Relaxed point defects in AlTaO4 (Pbcn)

Each is one defect in a periodic cell, named by the atoms that it adds and removes. Nearby atoms may have rearranged, and its site needn't be the most stable one. Unless it was free, the lattice is the bulk crystal's, which may come from another functional.

Ga in place of one Al atom (Al15GaO64Ta16), loosely relaxed in r2SCAN:
96
Lattice="0 0 -9.5181 8.9454 0 -4.7591 0 -11.2861 0" pbc="T T T"
Al 6.71 -4.914 -13.086
O 7.91 -9.124 -12.265
O 7.747 -6.277 -12.258
O 7.72 -3.537 -12.286
O 7.883 -0.687 -12.224
O 5.513 -10.637 -11.533
O 5.689 -7.748 -11.504
O 5.669 -5.001 -11.534
O 5.478 -2.114 -11.513
Ta 6.701 -9.389 -10.692
Al 6.706 -6.373 -10.706
Ta 4.473 -3.744 -10.71
Al 4.473 -0.734 -10.71
O 3.432 -10.637 -9.887
O 7.907 -10.641 -9.885
O 7.715 -7.75 -9.901
O 3.257 -7.748 -9.917
O 3.278 -5.002 -9.887
O 7.748 -5.002 -9.882
O 3.468 -2.115 -9.907
O 7.938 -2.122 -9.9
O 1.037 -9.124 -9.152
O 1.201 -6.277 -9.162
O 5.669 -6.282 -9.152
O 1.064 -0.688 -9.197
O 5.513 -0.643 -9.157
O 5.481 -9.175 -9.124
O 1.227 -3.537 -9.134
O 5.699 -3.535 -9.132
Ga 0 -10.551 -8.331
Al 4.465 -10.553 -8.33
Ta 0 -7.517 -8.331
Ta 4.466 -7.536 -8.339
Al 2.237 -4.913 -8.334
Al 6.71 -4.911 -8.327
Ta 2.245 -1.91 -8.322
Ta 6.703 -1.901 -8.331
O 3.458 -9.172 -7.531
O 7.934 -9.17 -7.536
O 3.274 -6.287 -7.505
O 7.75 -6.283 -7.501
O 3.252 -3.54 -7.534
O 7.718 -3.532 -7.525
O 3.434 -0.644 -7.507
O 7.908 -0.649 -7.52
O 5.506 -10.639 -6.78
O 1.225 -7.754 -6.754
O 5.697 -7.749 -6.755
O 1.197 -5.003 -6.78
O 5.67 -4.999 -6.774
O 1.063 -10.663 -6.724
O 1.015 -2.115 -6.75
O 5.483 -2.111 -6.749
Ta 6.698 -9.377 -5.963
Al 2.237 -6.371 -5.951
Al 6.711 -6.372 -5.95
Ta 0 -3.753 -5.952
Ta 4.472 -3.747 -5.95
Al 4.474 -0.731 -5.951
Al 8.943 -0.746 -5.969
Ta 2.254 -9.378 -5.938
Al 0.002 -0.747 -5.933
O 7.883 -10.664 -5.178
O 3.463 -2.11 -5.153
O 7.933 -2.117 -5.153
O 3.44 -10.639 -5.122
O 7.722 -7.754 -5.148
O 3.251 -7.748 -5.146
O 3.278 -4.999 -5.128
O 7.75 -5.003 -5.122
O 1.012 -9.17 -4.368
O 5.489 -9.172 -4.372
O 1.197 -6.283 -4.401
O 5.673 -6.286 -4.397
O 1.229 -3.533 -4.378
O 5.695 -3.541 -4.369
O 1.038 -0.648 -4.384
O 5.512 -0.645 -4.396
Al 4.481 -10.553 -3.572
Al 0.001 -10.547 -3.571
Ta 0.001 -7.532 -3.57
Ta 4.482 -7.535 -3.563
Al 2.237 -4.91 -3.575
Ta 2.242 -1.901 -3.57
Ta 6.702 -1.91 -3.58
O 3.466 -9.174 -2.778
O 3.278 -6.282 -2.751
O 3.248 -3.534 -2.771
O 3.434 -0.643 -2.746
O 1.039 -10.641 -2.018
O 1.232 -7.75 -2.002
O 1.198 -5.001 -2.022
O 1.008 -2.122 -2.002
Ta 2.242 -9.39 -1.21
Al 2.24 -6.372 -1.197
Ta 0.003 -3.753 -1.191

Ga in place of one Al atom (Al15GaO64Ta16, charge +2), loosely relaxed in r2SCAN:
96
Lattice="0 0 -9.5181 8.9454 0 -4.7591 0 -11.2861 0" pbc="T T T"
Al 6.74 -4.931 -13.08
O 7.791 -6.33 -12.261
O 7.722 -3.544 -12.294
O 7.883 -0.674 -12.275
O 8.373 -9.367 -11.941
O 5.536 -10.605 -11.515
O 5.802 -7.832 -11.519
O 5.693 -5.043 -11.534
O 5.49 -2.108 -11.52
Al 6.763 -6.387 -10.701
Ta 4.491 -3.748 -10.743
Ta 8.933 -3.744 -10.709
Al 8.814 -0.785 -10.678
Al 4.462 -0.746 -10.708
Ta 6.621 -9.419 -10.475
O 3.421 -10.631 -9.89
O 3.277 -7.758 -9.914
O 7.715 -7.784 -9.882
O 3.298 -5.003 -9.899
O 7.768 -5.018 -9.876
O 7.886 -2.154 -9.913
O 3.475 -2.127 -9.906
O 7.848 -10.707 -9.819
O 1.082 -0.728 -9.274
O 1.023 -9.148 -9.181
O 1.234 -6.257 -9.185
O 5.679 -6.315 -9.161
O 5.691 -3.552 -9.135
O 1.225 -3.538 -9.149
O 5.47 -0.639 -9.137
O 5.444 -9.204 -9.034
Ga 0.002 -10.681 -8.56
Ta 0.112 -7.484 -8.374
Al 2.256 -4.876 -8.355
Al 4.378 -10.576 -8.295
Ta 4.433 -7.485 -8.318
Al 6.706 -4.919 -8.328
Ta 2.242 -1.949 -8.332
Ta 6.663 -1.916 -8.331
O 7.905 -0.676 -7.557
O 3.413 -9.157 -7.516
O 7.929 -9.169 -7.542
O 7.748 -6.296 -7.483
O 3.28 -6.234 -7.499
O 3.25 -3.522 -7.535
O 7.705 -3.545 -7.522
O 3.337 -0.607 -7.473
O 5.461 -10.65 -6.775
O 0.644 -10.213 -6.76
O 1.269 -7.671 -6.762
O 1.199 -4.964 -6.808
O 5.667 -5.014 -6.772
O 5.455 -2.104 -6.752
O 0.978 -2.043 -6.767
O 5.687 -7.752 -6.747
Ta 6.667 -9.383 -6.012
Al 2.221 -6.282 -5.955
Ta 8.942 -3.777 -5.976
Al 8.936 -0.812 -6.047
Al 6.719 -6.385 -5.936
Ta 4.493 -3.751 -5.949
Al 4.443 -0.735 -5.945
Ta 2.337 -9.213 -5.837
O 7.841 -10.715 -5.264
O 3.457 -2.113 -5.155
O 7.932 -2.141 -5.172
O 3.406 -10.616 -5.134
O 7.723 -7.821 -5.076
O 3.266 -7.707 -5.148
O 3.279 -4.984 -5.125
O 7.768 -5.038 -5.119
O 1.041 -0.615 -4.474
O 1.01 -9.159 -4.351
O 5.489 -9.182 -4.371
O 1.206 -6.272 -4.398
O 5.691 -6.304 -4.391
O 5.702 -3.56 -4.374
O 1.23 -3.52 -4.399
O 5.497 -0.649 -4.397
Al 0.007 -10.556 -3.575
Al 4.499 -10.564 -3.564
Al 2.25 -4.887 -3.575
Ta 2.233 -1.879 -3.604
Ta 6.69 -1.932 -3.608
Ta 0.018 -7.513 -3.547
Ta 4.56 -7.541 -3.505
O 3.477 -9.166 -2.791
O 3.315 -6.294 -2.763
O 3.26 -3.518 -2.786
O 3.434 -0.631 -2.751
O 1.007 -2.152 -2.05
O 1.04 -10.66 -2.037
O 1.246 -7.745 -1.997
O 1.218 -5.013 -2.032
Ta 2.247 -9.407 -1.25
Al 2.285 -6.367 -1.223
